Relaxed point defects in LiGaSe2 (Pna21)

Each is one defect in a periodic cell, named by the atoms that it adds and removes. Nearby atoms may have rearranged, and its site needn't be the most stable one. Unless it was free, the lattice is the bulk crystal's, which may come from another functional.

One Se vacancy (Ga12Li12Se23, charge -2), relaxed in r2SCAN:
47
Lattice="-6.8771 0 6.5902 0 -8.2794 6.5902 6.8771 8.2794 6.5902" pbc="T T T"
Ga -0.204 -0.522 3.429
Se -0.674 -5.179 5.688
Se 3.015 5.113 5.704
Se -4.063 1.115 5.754
Se 2.756 1.091 5.772
Se -0.564 2.958 5.838
Se -0.487 -1.068 5.966
Li -2.893 -0.996 6.549
Li 0.621 -3.201 6.574
Ga 3.913 3.056 6.583
Ga 0.486 0.938 6.696
Ga 0.547 -7.033 7.094
Se -2.893 -5.159 8.968
Se -3.085 3.064 8.987
Se 3.857 3.165 8.997
Se 4.066 -1.167 9.097
Se 0.503 0.967 9.114
Se 0.624 5.259 9.109
Se 0.59 -3.108 9.179
Se -6.188 -2.911 9.151
Se -2.85 -1.114 9.156
Se 4.19 7.176 9.179
Li -4.46 0.911 9.718
Li -4.037 -7.323 9.806
Li -0.49 -5.471 9.798
Li 6.293 3.255 9.781
Ga -3.951 -3.17 9.854
Ga 2.913 -3.139 9.868
Ga -0.545 -1.065 9.883
Li 2.899 0.975 9.92
Li -0.665 3.115 9.86
Ga 2.957 5.261 9.871
Se -3.839 -3.219 12.289
Se -0.453 -0.992 12.312
Se 2.87 5.109 12.297
Se -0.4 7.409 12.334
Se 2.822 1.109 12.448
Se -0.658 3.018 12.421
Ga -2.899 -5.28 13.111
Li 0.622 -3.148 13.148
Li -2.852 -1.029 13.116
Ga 4.001 3.154 13.114
Li 4.14 -1.012 13.234
Ga 0.521 1.041 13.189
Li 0.51 5.223 13.218
Se 0.411 0.985 15.589
Ga -0.51 -1.049 16.566

One Se vacancy (Ga12Li12Se23, charge -1, atomic moments summing to 0.7 μB), relaxed in r2SCAN:
47
Lattice="-6.8771 0 6.5902 0 -8.2794 6.5902 6.8771 8.2794 6.5902" pbc="T T T"
Ga -0.261 -0.626 3.116
Se -0.418 -0.969 5.695
Se 2.967 5.112 5.719
Se 2.782 1.128 5.797
Se -0.626 3.004 5.842
Se -0.625 -5.311 5.902
Se -4.106 1.064 5.907
Li 0.576 -3.132 6.537
Li -2.773 -1.02 6.534
Ga 0.491 0.993 6.629
Ga 3.95 3.093 6.591
Ga 0.473 -7.316 7.046
Se -2.97 -5.184 9.024
Se 0.475 0.981 9.048
Se -3.076 3.11 9.017
Se 3.912 3.178 9.01
Se -6.21 -2.96 9.102
Se 0.614 -3.027 9.13
Se -2.817 -1.144 9.123
Se 4.077 -1.14 9.11
Se 0.655 5.254 9.129
Se 4.141 7.212 9.127
Li -4.21 0.925 9.794
Li -4.079 -7.333 9.925
Li -0.59 -5.184 9.859
Ga -3.967 -3.153 9.868
Ga 2.917 -3.1 9.89
Ga -0.53 -1.034 9.904
Li 2.869 1.008 9.881
Li -0.647 3.118 9.851
Li 6.315 3.21 9.926
Ga 2.991 5.243 9.871
Se -3.888 -3.213 12.294
Se -0.47 -0.981 12.323
Se 2.989 5.109 12.301
Se -0.452 7.277 12.331
Se 2.794 1.112 12.425
Se -0.638 3.02 12.405
Li -2.872 -1.024 13.132
Ga -2.949 -5.254 13.162
Li 0.587 -3.137 13.176
Li 4.053 -1.017 13.186
Ga 0.507 1.046 13.206
Ga 3.975 3.097 13.175
Li 0.611 5.144 13.16
Se 0.419 0.989 15.616
Ga -0.498 -1.055 16.534

One Li vacancy (Ga12Li11Se24, charge -1), relaxed in r2SCAN:
47
Lattice="-6.8771 0 6.5902 0 -8.2794 6.5902 6.8771 8.2794 6.5902" pbc="T T T"
Se 0.452 0.977 2.438
Ga -0.486 -1.044 3.354
Se -0.339 -1.053 5.744
Se 2.988 5.116 5.723
Se 2.799 1.123 5.846
Se -0.642 3.036 5.82
Se -0.587 -5.187 5.915
Se -4.053 1.077 5.869
Li -2.731 -1.045 6.576
Ga 0.469 1.027 6.577
Ga 3.945 3.092 6.602
Se -3.003 -5.131 9.028
Se 0.641 -2.998 9.042
Se 0.438 0.987 9.011
Se -2.992 3.175 9.008
Se 3.902 3.168 9.027
Se -6.248 -3.019 9.103
Se -2.8 -1.134 9.149
Se 4.071 -1.119 9.122
Se 0.638 5.254 9.138
Se 4.084 7.167 9.147
Li -0.591 -5.113 9.832
Li -4.04 -7.279 9.907
Ga -3.96 -3.111 9.936
Ga 2.878 -3.098 9.881
Ga -0.487 -1.074 9.885
Li -4.033 1.005 9.867
Li 2.823 1.004 9.861
Li -0.621 3.121 9.866
Ga 2.941 5.19 9.91
Li 6.29 3.148 9.95
Se -4.035 -3.218 12.324
Se -0.474 -0.978 12.32
Se 2.997 5.102 12.323
Se -0.449 7.312 12.312
Se 2.806 1.108 12.425
Se -0.63 3.029 12.428
Li -2.9 -1.088 13.134
Ga -6.373 -7.2 13.19
Ga -2.955 -5.158 13.161
Li 0.602 -3.128 13.163
Li 4.051 -1.013 13.178
Ga 0.507 1.04 13.196
Ga 3.999 3.079 13.194
Li 0.615 5.162 13.162
Se 0.451 0.982 15.618
Ga -0.52 -1.044 16.488

One Ga vacancy (Ga11Li12Se24, charge -3), loosely relaxed in r2SCAN:
47
Lattice="-6.8771 0 6.5902 0 -8.2794 6.5902 6.8771 8.2794 6.5902" pbc="T T T"
Se 0.416 0.86 2.366
Ga -0.46 -0.981 3.393
Se 3.026 5.151 5.724
Se -0.468 -1.019 5.833
Se 2.827 1.124 5.823
Se -0.544 3.046 5.824
Se -0.651 -5.259 5.91
Se -4.132 1.189 5.898
Li 0.596 -3.241 6.536
Li -2.936 -0.895 6.498
Ga 0.513 1.028 6.582
Ga 3.953 3.11 6.615
Se -3.026 -5.088 9.011
Se 0.483 0.955 9.022
Se -2.947 3.181 9.005
Se 3.899 3.175 9.033
Se 0.629 5.204 9.047
Se -2.821 -1.102 9.126
Se 4.05 -1.129 9.095
Se -6.281 -3.056 9.202
Se 0.617 -3.074 9.155
Se 4.076 7.148 9.17
Li -0.601 -5.351 9.813
Li -4.172 1.044 9.789
Ga -3.978 -3.1 9.908
Ga 2.934 -3.109 9.877
Ga -0.527 -1.074 9.871
Li 2.868 0.999 9.915
Li -0.592 3.116 9.879
Ga 2.895 5.21 9.916
Li -4.049 -7.265 10.007
Li 6.284 3.09 10.046
Se -3.83 -3.148 12.321
Se -0.436 -0.962 12.292
Se 2.846 5.148 12.323
Se -0.353 7.369 12.259
Se 2.819 1.159 12.444
Se -0.632 3.031 12.438
Ga -2.898 -5.277 13.1
Li 0.643 -3.107 13.123
Li -2.813 -1.008 13.148
Ga 4.041 3.212 13.143
Li 4.234 -0.943 13.161
Ga 0.554 1.058 13.225
Li 0.474 5.258 13.198
Se 0.421 0.917 15.602
Ga -0.533 -1.144 16.585

One Ga vacancy (Ga11Li12Se24, charge -2, atomic moments summing to 0.6 μB), relaxed in r2SCAN:
47
Lattice="-6.8771 0 6.5902 0 -8.2794 6.5902 6.8771 8.2794 6.5902" pbc="T T T"
Se 0.395 0.86 2.278
Ga -0.48 -0.963 3.376
Se 3.042 5.154 5.736
Se -0.518 -0.991 5.817
Se 2.801 1.127 5.813
Se -0.589 3.035 5.83
Se -0.642 -5.233 5.865
Li -2.981 -0.899 6.537
Li 0.62 -3.175 6.583
Ga 0.497 1.032 6.599
Ga 3.951 3.099 6.604
Se -3.006 -5.105 9.037
Se 0.478 0.952 9.027
Se -2.958 3.185 9.023
Se 3.907 3.165 9.026
Se -2.834 -1.099 9.128
Se 4.068 -1.123 9.115
Se 0.64 5.185 9.052
Se -6.286 -3.05 9.215
Se 0.619 -3.068 9.167
Se 4.06 7.162 9.181
Li -0.57 -5.334 9.832
Li -4.193 1.058 9.793
Ga -3.978 -3.093 9.908
Ga 2.937 -3.092 9.895
Ga -0.534 -1.069 9.875
Li 2.867 0.999 9.904
Li -0.593 3.106 9.88
Ga 2.907 5.193 9.901
Li -4.091 -7.261 9.976
Li 6.297 3.052 9.953
Se -0.244 7.406 12.246
Se -3.848 -3.115 12.326
Se -0.443 -0.972 12.293
Se 2.92 5.11 12.325
Se 2.84 1.105 12.445
Se -0.626 3.022 12.431
Se -4.182 -7.042 12.486
Ga -2.924 -5.213 13.148
Li 0.645 -3.118 13.113
Li -2.812 -0.979 13.164
Li 4.299 -0.979 13.178
Ga 0.547 1.041 13.204
Ga 4.004 3.113 13.192
Li 0.494 5.224 13.218
Se 0.426 0.907 15.58
Ga -0.51 -1.153 16.562

One interstitial Se atom (Ga12Li12Se25, charge -2), loosely relaxed in r2SCAN:
49
Lattice="-6.8771 0 6.5902 0 -8.2794 6.5902 6.8771 8.2794 6.5902" pbc="T T T"
Se 0.288 0.934 2.435
Ga -0.533 -1.095 3.344
Se 2.956 5.032 5.582
Se -0.776 2.917 5.741
Se -0.655 -5.242 5.832
Se -0.434 -1.016 5.76
Se -4.09 1.083 5.832
Se 2.794 1.153 5.766
Li -2.827 -0.998 6.566
Ga 0.491 1.087 6.567
Ga 3.936 3.1 6.602
Li 0.617 -3.092 6.916
Se 1.968 -4.603 8.339
Se -3.197 -5.048 8.911
Se 0.762 5.298 8.929
Se 0.687 0.828 8.953
Se 3.878 3.125 9.03
Se 4.167 -1.308 9.135
Se -3.137 -0.764 9.066
Se 4.086 7.168 9.072
Se -6.263 -3.03 9.173
Se -1.957 2.889 9.293
Se -0.057 -2.803 9.539
Li -0.83 -5.152 9.75
Ga 3.498 -3.566 9.82
Li -4.15 1.514 9.771
Ga 2.953 5.218 9.828
Li -3.965 -7.255 9.907
Ga -3.905 -2.91 9.865
Li 2.983 0.807 9.876
Li 6.277 3.129 9.878
Ga -0.894 -0.724 9.952
Li 0.288 3.082 10.132
Li 0.383 -3.078 12.044
Se -3.815 -3.154 12.202
Se 2.98 5.125 12.246
Se -0.482 7.285 12.287
Se -0.635 -0.708 12.394
Se 2.756 1.109 12.408
Se -0.566 3.174 12.615
Li 3.989 -1.082 13.082
Ga 3.93 3.092 13.133
Ga -6.375 -7.251 13.196
Li -2.976 -1.018 13.203
Ga 0.489 1.144 13.318
Li 0.665 5.279 13.267
Ga -2.988 -5.244 13.523
Se 0.515 0.978 15.72
Ga -0.423 -1.12 16.446

One interstitial Se atom (Ga12Li12Se25, charge -1, atomic moments summing to 0.7 μB), loosely relaxed in r2SCAN:
49
Lattice="-6.8771 0 6.5902 0 -8.2794 6.5902 6.8771 8.2794 6.5902" pbc="T T T"
Se 0.315 0.934 2.445
Ga -0.527 -1.096 3.347
Se 3.016 5.089 5.644
Se -0.453 -1.005 5.764
Se 2.811 1.155 5.773
Se -0.739 2.928 5.759
Se -0.645 -5.24 5.856
Se -4.09 1.161 5.93
Li -2.845 -0.983 6.6
Ga 0.509 1.067 6.557
Ga 3.958 3.097 6.608
Li 0.606 -3.107 6.747
Se 1.847 -4.338 8.582
Se -3.297 -5.105 8.922
Se 0.767 5.305 8.92
Se 0.701 0.812 8.955
Se 3.906 3.132 9.026
Se 4.226 -1.247 9.12
Se -3.116 -0.793 9.128
Se 4.086 7.183 9.113
Se -6.267 -3.037 9.179
Se -2.103 2.93 9.187
Se -0.352 -2.985 9.354
Li -0.977 -5.363 9.846
Li -4.186 1.513 9.813
Ga 2.957 5.207 9.838
Ga 3.559 -3.422 9.904
Ga -3.917 -2.956 9.866
Ga -0.829 -0.75 9.918
Li 3.02 0.847 9.881
Li 6.291 3.115 9.903
Li -3.999 -7.291 9.987
Li 0.208 3.09 10.03
Li 0.462 -3.149 11.954
Se -3.841 -3.129 12.245
Se -0.539 -0.81 12.328
Se 2.988 5.128 12.258
Se -0.422 7.28 12.284
Se 2.808 1.1 12.394
Se -0.569 3.103 12.524
Li 4.064 -1.033 13.138
Ga 3.931 3.1 13.147
Ga -6.393 -7.244 13.217
Li -2.892 -0.994 13.176
Ga 0.538 1.1 13.262
Li 0.655 5.214 13.253
Ga -2.985 -5.136 13.446
Se 0.53 0.995 15.673
Ga -0.368 -1.088 16.445

One interstitial Se atom (Ga12Li12Se25, charge -3, atomic moments summing to 0.6 μB), loosely relaxed in r2SCAN:
49
Lattice="-6.8771 0 6.5902 0 -8.2794 6.5902 6.8771 8.2794 6.5902" pbc="T T T"
Se 0.254 0.898 2.432
Ga -0.561 -1.126 3.344
Se 2.955 5.021 5.617
Se -0.695 2.891 5.709
Se -0.636 -5.251 5.85
Se -0.436 -1.042 5.76
Se -4.085 1.091 5.834
Se 2.863 1.103 5.772
Li -2.836 -0.981 6.508
Ga 0.535 1.074 6.526
Ga 3.971 3.077 6.578
Li 0.67 -3.101 6.935
Se 1.874 -4.682 8.42
Se -3.177 -5 8.922
Se 0.682 0.871 8.925
Se 0.732 5.278 8.914
Se -3.162 -0.722 8.984
Se 3.89 3.111 9.021
Se -6.332 -3.06 9.134
Se 4.148 -1.335 9.138
Se 4.05 7.168 9.079
Se -1.993 2.86 9.419
Se -0.047 -2.729 9.534
Li -0.771 -5.109 9.75
Ga 3.434 -3.598 9.837
Li -4.185 1.516 9.786
Ga 2.932 5.194 9.802
Li -3.956 -7.215 9.924
Ga -3.977 -2.837 9.854
Ga -0.93 -0.67 9.919
Li 2.968 0.795 9.863
Li 6.271 3.103 9.908
Li 0.261 3.089 10.135
Li 0.386 -3.081 12.032
Se -3.809 -3.116 12.167
Se 2.982 5.113 12.222
Se -0.494 7.279 12.285
Se -0.613 -0.684 12.382
Se 2.785 1.103 12.412
Se -0.517 3.183 12.631
Li 3.997 -1.091 13.09
Ga -6.341 -7.266 13.208
Li -2.935 -1.04 13.21
Ga 3.947 3.092 13.15
Ga 0.517 1.145 13.328
Li 0.672 5.301 13.251
Ga -2.962 -5.187 13.568
Se 0.522 0.976 15.731
Ga -0.44 -1.127 16.445

One interstitial Ga atom (Ga13Li12Se24, charge +3), relaxed in r2SCAN:
49
Lattice="-6.8771 0 6.5902 0 -8.2794 6.5902 6.8771 8.2794 6.5902" pbc="T T T"
Se 0.451 1.015 2.352
Ga -0.573 -1.095 3.27
Se -0.271 -0.913 5.662
Se 2.829 1.256 5.661
Se -0.618 -5.148 5.758
Se -0.547 3.144 5.786
Se 2.998 5.171 5.753
Se -3.999 1.163 6.131
Ga 0.375 -7.166 6.431
Li -2.66 -1.117 6.421
Li 0.661 -3.118 6.596
Ga 0.601 1.187 6.583
Ga 4.039 3.172 6.576
Ga -4.018 1.02 8.655
Se -2.888 -5.101 8.955
Se 0.523 1.087 8.979
Se 3.872 3.143 8.969
Se -2.959 3.178 8.993
Se -6.252 -3.017 9.061
Se 0.604 -2.918 9.108
Se 4.097 -1.18 9.091
Se -2.823 -1.062 9.081
Se 0.641 5.272 9.088
Se 4.077 7.174 9.089
Ga -4.005 -3.241 9.829
Li 6.225 3.137 9.792
Ga 2.919 5.156 9.839
Li -0.54 -5.02 9.876
Ga -0.405 -0.88 9.917
Li 2.91 0.97 9.872
Li -0.519 3.165 9.921
Ga 2.848 -3.01 9.979
Li -4.769 -0.823 11.149
Se -3.854 -3.076 12.236
Se -0.432 -0.888 12.293
Se 3.018 5.139 12.252
Se -0.41 7.317 12.263
Se 2.842 1.117 12.419
Se -0.566 3.101 12.421
Ga -2.777 -5.014 13.138
Li 4.095 -0.977 13.12
Ga 3.945 3.114 13.093
Li 0.668 5.2 13.1
Li 0.636 -3.008 13.165
Li -2.755 -0.817 13.207
Ga 0.549 1.119 13.191
Se 0.439 1.015 15.606
Li 2.842 1.007 16.211
Ga -0.478 -1.039 16.434

Se in place of one Li atom (Ga12Li11Se25, charge +1), relaxed in r2SCAN:
48
Lattice="-6.8771 0 6.5902 0 -8.2794 6.5902 6.8771 8.2794 6.5902" pbc="T T T"
Se 0.481 1.002 2.42
Ga -0.522 -0.98 3.341
Se -0.321 -0.901 5.709
Se -0.738 -5.497 5.779
Se -4.05 1.12 5.8
Se 2.817 1.21 5.835
Se -0.64 3.124 5.825
Se 2.999 5.172 5.757
Li -2.697 -0.971 6.507
Ga 0.506 1.142 6.552
Ga 3.97 3.15 6.626
Se 0.838 -3.857 6.924
Se -3.032 -5.092 9.012
Se 0.457 1.017 8.984
Se -2.949 3.152 9.042
Se 3.889 3.187 9.038
Se -6.291 -2.989 9.124
Se -2.852 -1.081 9.074
Se 4.063 -1.115 9.127
Se 0.653 5.256 9.113
Se 4.069 7.21 9.14
Se 0.61 -3.055 9.323
Li -4.082 -7.269 9.842
Ga -4.014 -3.052 9.815
Li 2.829 1.022 9.845
Li 6.285 3.151 9.767
Li -0.684 -5.248 9.9
Ga -0.588 -0.928 9.854
Li -4.042 1.031 9.908
Li -0.567 3.149 9.895
Ga 2.944 5.218 9.889
Ga 3.039 -3.112 9.951
Se -3.831 -3.144 12.299
Se -0.519 -0.967 12.269
Se 3.033 5.174 12.313
Se -0.459 7.22 12.3
Se 2.766 1.109 12.401
Se -0.62 3.056 12.438
Ga -6.304 -7.394 13.218
Ga -2.903 -5.215 13.224
Li 0.611 -3.063 13.17
Li 4.063 -0.961 13.194
Li -2.903 -0.893 13.189
Ga 0.463 1.042 13.172
Ga 3.801 3.11 13.202
Li 0.655 5.14 13.166
Se 0.427 0.964 15.589
Ga -0.502 -1.065 16.472

Se in place of one Li atom (Ga12Li11Se25, charge -1), loosely relaxed in r2SCAN:
48
Lattice="-6.8771 0 6.5902 0 -8.2794 6.5902 6.8771 8.2794 6.5902" pbc="T T T"
Se 0.361 1.045 2.441
Ga -0.498 -0.981 3.379
Se -0.196 -1.097 5.747
Se 2.83 5.169 5.782
Se -0.653 -5.326 5.87
Se -4.154 0.754 5.904
Se 2.685 1.276 5.873
Se -0.907 2.942 5.953
Li -2.601 -1.201 6.37
Ga 3.888 3.199 6.639
Ga 0.384 1.046 6.657
Se -2.692 -0.875 8.841
Se -3.113 -5.045 8.945
Se -6.236 -2.933 9.112
Se 4.009 -1.203 9.119
Se 0.523 1.024 9.075
Se 3.932 3.221 9.056
Se 0.612 5.258 9.118
Se 0.516 -3.014 9.212
Se 4.053 7.219 9.213
Se -2.991 3.059 9.264
Ga -3.875 -2.831 9.563
Ga 2.798 -3.169 9.934
Ga -0.506 -0.979 9.921
Li -4.144 0.94 9.95
Li 2.901 1 9.867
Li -0.58 3.129 9.947
Li 6.349 3.192 9.936
Ga 2.907 5.215 9.909
Li -4.097 -7.197 9.959
Li -0.794 -5.088 9.968
Se -3.075 -2.675 11.79
Se 2.955 5.055 12.306
Se -0.619 7.22 12.315
Se -0.525 -0.838 12.354
Se 2.742 1.074 12.419
Se -0.672 3.116 12.492
Se -4.792 -3.928 12.731
Li 0.382 -3.137 13.136
Ga -6.463 -7.355 13.19
Li -2.936 -0.699 13.244
Ga 0.479 1.13 13.238
Ga 3.941 3.015 13.155
Li 0.603 5.198 13.18
Li 3.925 -1.018 13.252
Ga -3.187 -5.523 13.445
Se 0.397 0.972 15.66
Ga -0.585 -1.076 16.486

Se in place of one Li atom (Ga12Li11Se25, charge -3), relaxed in r2SCAN:
48
Lattice="-6.8771 0 6.5902 0 -8.2794 6.5902 6.8771 8.2794 6.5902" pbc="T T T"
Se 0.384 1.006 2.358
Ga -0.398 -1.069 3.285
Se -0.58 -5.401 5.597
Se 2.991 5.037 5.57
Se -0.298 -1.101 5.687
Se -3.991 1.024 5.806
Se -0.586 2.921 5.775
Se 2.842 1.105 5.885
Li -2.654 -1.08 6.592
Ga 0.512 0.968 6.563
Ga 3.928 3.182 6.587
Se -0.052 -3.77 8.024
Se -3.253 -5.156 8.849
Se 0.512 0.971 9.004
Se -2.891 3.098 8.959
Se 3.993 3.115 9.018
Se 0.746 5.313 9.02
Se 4.201 7.104 8.994
Se -6.099 -2.993 9.099
Se -3.048 -0.853 9.121
Se 4.309 -1.011 9.204
Ga 2.478 -2.954 9.274
Li -0.932 -5.346 9.737
Li 2.928 0.94 9.795
Li -0.562 3.227 9.824
Ga 3.017 5.165 9.786
Li -3.771 -7.391 9.895
Ga -3.736 -3.037 9.938
Li -4.203 1.252 9.938
Ga -0.846 -0.674 10.075
Se -0.233 -2.918 10.221
Se 3.105 5.101 12.214
Se -3.873 -3.248 12.306
Se 2.836 1.091 12.34
Se -0.315 7.229 12.259
Se -0.586 3.137 12.437
Se -0.632 -0.681 12.509
Li 4.099 -1.152 12.937
Li 0.634 -3.041 12.952
Ga -6.306 -7.287 13.12
Ga 4.07 3.051 13.066
Ga -2.858 -5.256 13.202
Li 0.759 5.166 13.169
Ga 0.595 1.203 13.252
Li -2.965 -1.055 13.354
Se 0.803 1.09 15.642
Li -0.455 3.164 16.284
Ga -0.337 -0.903 16.397

Se in place of one Li atom (Ga12Li11Se25, charge -2, atomic moments summing to 0.6 μB), loosely relaxed in r2SCAN:
48
Lattice="-6.8771 0 6.5902 0 -8.2794 6.5902 6.8771 8.2794 6.5902" pbc="T T T"
Se 0.414 0.982 2.345
Ga -0.455 -1.058 3.293
Se 2.964 5.069 5.559
Se -0.314 -1.173 5.688
Se -0.599 2.858 5.741
Se -0.622 -5.215 5.771
Se -4.048 1.074 5.821
Se 2.787 1.099 5.811
Li -2.715 -1.057 6.494
Ga 3.926 3.106 6.524
Ga 0.458 0.911 6.565
Se 1.287 -3.463 8.242
Se -3.12 -5.131 8.834
Se 0.698 5.326 8.944
Se -3.04 -0.893 9.025
Se 0.551 0.817 8.989
Se -2.542 3 9.003
Se 3.883 3.146 8.954
Se 4.124 7.175 9.032
Se -6.209 -3.013 9.073
Se 4.146 -1.17 9.155
Li -0.723 -5.182 9.503
Ga 3.101 -3.326 9.692
Li 2.895 0.918 9.832
Li -4.137 1.215 9.846
Li 6.279 3.197 9.849
Ga 2.958 5.215 9.783
Li -3.936 -7.272 9.878
Ga -3.849 -3.043 9.86
Li -0.226 3.096 9.859
Ga -0.88 -0.784 10.062
Se -0.295 -2.98 10.382
Se 3.003 5.094 12.194
Se -0.43 7.305 12.239
Se -3.962 -3.297 12.258
Se 2.722 1.087 12.356
Se -0.612 3.21 12.422
Se -0.751 -0.606 12.515
Li 0.47 -2.978 12.813
Li 4.033 -1.056 13.03
Ga 3.971 3.033 13.043
Ga -6.369 -7.195 13.106
Ga -2.845 -5.229 13.169
Li -3.094 -1.103 13.248
Li 0.679 5.259 13.169
Ga 0.47 1.236 13.274
Se 0.556 1.079 15.681
Ga -0.441 -1 16.406

Se in place of one Ga atom (Ga11Li12Se25, charge +3), relaxed in r2SCAN:
48
Lattice="-6.8771 0 6.5902 0 -8.2794 6.5902 6.8771 8.2794 6.5902" pbc="T T T"
Se 0.513 0.965 2.506
Ga -0.539 -1.16 3.332
Se -0.487 -0.953 5.727
Se 2.987 5.152 5.735
Se 2.743 1.158 5.757
Se -0.723 2.937 5.757
Se -0.748 -5.276 5.861
Se -4.014 1.179 5.899
Ga 3.936 3.113 6.547
Li 0.592 -3.066 6.619
Li -2.826 -1.077 6.64
Ga 0.5 1.034 6.643
Se 0.44 0.996 9.03
Se 3.873 3.122 8.958
Se -3.006 -5.167 9.09
Se -6.21 -3.049 9.123
Se 0.654 -2.991 9.137
Se -2.778 -1.161 9.12
Se 4.055 -1.059 9.144
Se -2.962 3.217 9.075
Se 0.626 5.24 9.206
Se 4.07 7.166 9.156
Li -0.603 -5.051 9.804
Li -3.855 0.984 9.827
Li 6.252 3.121 9.756
Ga 2.966 5.132 9.824
Li -4.057 -7.318 9.862
Ga -3.926 -3.096 9.933
Ga 2.93 -3.043 9.925
Ga -0.496 -1.029 9.915
Li 2.807 1.037 9.872
Li -0.595 3.114 9.906
Se 3.238 5.031 12.25
Se -3.943 -3.104 12.343
Se -0.497 -0.986 12.328
Se -0.433 7.295 12.298
Se 2.754 1.032 12.416
Se -0.622 3.043 12.431
Se -6.351 -7.23 13.212
Li 0.569 -3.163 13.157
Li -2.879 -0.956 13.167
Li 3.981 -1.014 13.237
Ga 0.452 1.03 13.179
Li 0.785 5.081 13.171
Ga -2.897 -4.988 13.307
Ga 3.756 2.955 13.311
Se 0.482 1.003 15.609
Ga -0.515 -1.012 16.332

Se in place of one Ga atom (Ga11Li12Se25, charge +1), relaxed in r2SCAN:
48
Lattice="-6.8771 0 6.5902 0 -8.2794 6.5902 6.8771 8.2794 6.5902" pbc="T T T"
Se 0.456 0.973 2.598
Ga -0.547 -1.102 3.379
Se 3.01 5.115 5.717
Se -0.709 -5.146 5.773
Se -0.479 -0.96 5.781
Se -3.914 1.127 5.789
Se 2.81 1.11 5.849
Se -0.598 3.035 5.82
Li 0.639 -3.072 6.612
Li -2.825 -1.059 6.634
Ga 0.527 1.059 6.634
Ga 3.947 3.091 6.604
Se -3.005 -5.118 9.021
Se 0.449 0.984 9.039
Se -2.988 3.156 9.026
Se 3.876 3.156 9.021
Se 0.633 -3.028 9.136
Se -2.802 -1.116 9.145
Se 4.043 -1.114 9.114
Se 0.629 5.219 9.113
Se 4.068 7.16 9.141
Se -6.24 -3.024 9.162
Li -4.054 -7.286 9.808
Li 6.264 3.11 9.783
Li -0.636 -5.099 9.876
Ga -3.937 -3.085 9.916
Ga 2.926 -3.101 9.895
Ga -0.501 -1.045 9.904
Li -3.976 0.997 9.912
Li 2.827 1.007 9.873
Li -0.614 3.113 9.895
Ga 2.919 5.173 9.881
Se -3.886 -3.152 12.329
Se -0.447 -0.988 12.317
Se 2.98 5.131 12.303
Se -0.509 7.195 12.256
Se 2.8 1.106 12.422
Se -0.633 3.022 12.441
Se -6.357 -7.222 13.194
Ga -2.857 -5.112 13.221
Li 0.635 -3.12 13.154
Li -2.822 -1 13.158
Li 3.999 -1.014 13.189
Ga 0.498 1.035 13.185
Ga 3.855 3.1 13.207
Li 0.628 5.099 13.215
Se 0.45 0.955 15.607
Ga -0.532 -1.082 16.386

Se in place of one Ga atom (Ga11Li12Se25, charge +2, atomic moments summing to 0.7 μB), relaxed in r2SCAN:
48
Lattice="-6.8771 0 6.5902 0 -8.2794 6.5902 6.8771 8.2794 6.5902" pbc="T T T"
Se 0.477 0.972 2.565
Ga -0.547 -1.135 3.362
Se 3.027 5.142 5.728
Se -0.713 -5.237 5.814
Se -0.48 -0.942 5.756
Se -3.969 1.147 5.847
Se 2.78 1.139 5.805
Se -0.651 3.001 5.793
Li 0.607 -3.07 6.619
Li -2.822 -1.069 6.641
Ga 0.521 1.062 6.645
Ga 3.953 3.1 6.578
Se 0.44 0.989 9.038
Se 3.874 3.142 8.993
Se -3.012 -5.144 9.051
Se -6.233 -3.039 9.147
Se 0.646 -3.012 9.14
Se -2.792 -1.142 9.135
Se 4.049 -1.088 9.122
Se -2.976 3.184 9.051
Se 0.632 5.223 9.147
Se 4.066 7.168 9.155
Li -4.061 -7.301 9.841
Li -0.629 -5.067 9.843
Li 6.256 3.106 9.757
Ga -3.936 -3.093 9.924
Ga 2.933 -3.071 9.911
Ga -0.499 -1.041 9.911
Li -3.92 0.989 9.871
Li 2.813 1.019 9.863
Li -0.603 3.112 9.903
Ga 2.942 5.152 9.86
Se -3.924 -3.134 12.335
Se -0.481 -0.992 12.322
Se 3.092 5.084 12.286
Se -0.475 7.253 12.267
Se 2.775 1.066 12.411
Se -0.62 3.033 12.438
Li 0.624 -3.129 13.144
Se -6.351 -7.234 13.207
Li -2.858 -0.972 13.153
Li 3.996 -1.001 13.222
Ga 0.473 1.025 13.175
Li 0.701 5.094 13.194
Ga -2.871 -5.046 13.266
Ga 3.802 3.022 13.255
Se 0.468 0.974 15.603
Ga -0.523 -1.054 16.339

Li in place of one Se atom (Ga12Li13Se23, charge +1), relaxed in r2SCAN:
48
Lattice="-6.8771 0 6.5902 0 -8.2794 6.5902 6.8771 8.2794 6.5902" pbc="T T T"
Se 0.648 0.969 2.418
Ga -0.406 -1.049 3.206
Li -1.484 1.419 4.204
Li 0.641 -3.017 5.403
Se -0.46 -0.762 5.634
Se 2.932 5.243 5.729
Se -3.972 1.191 5.847
Se 2.865 1.225 5.83
Se -0.644 3.128 5.895
Se -0.555 -5.167 6.004
Ga 3.967 3.24 6.564
Li -2.757 -0.976 6.66
Ga 0.618 1.185 6.673
Li -0.316 -4.877 8.669
Se 3.95 3.333 9.003
Se -2.848 -5.166 9.06
Se -2.311 -1.268 9.131
Se 4.023 -0.939 9.127
Se 0.398 1.028 9.05
Se -3.35 3.438 9.077
Se -6.057 -3.031 9.228
Se 0.614 5.316 9.224
Se 4.13 7.272 9.15
Li -4.178 -7.235 9.844
Li 2.821 1.228 9.822
Ga -3.65 -3.048 9.935
Ga 2.505 -2.687 9.912
Ga 0.151 -1.28 9.903
Li -3.731 0.955 9.859
Li -0.826 3.238 9.874
Li 6.278 3.163 9.927
Ga 2.931 5.282 9.933
Se -3.798 -3.033 12.336
Se -0.357 -0.927 12.302
Se -0.453 7.36 12.332
Se 2.82 1.189 12.407
Se -0.613 3.112 12.413
Se 3.051 5.191 12.364
Ga -6.276 -7.24 13.158
Li -2.732 -0.871 13.171
Li 4.027 -0.93 13.172
Ga 0.513 1.11 13.178
Ga 3.937 3.126 13.197
Li 0.642 5.194 13.179
Ga -2.946 -5.049 13.317
Li 0.626 -3.021 13.295
Se 0.398 1.046 15.603
Ga -0.569 -0.981 16.49
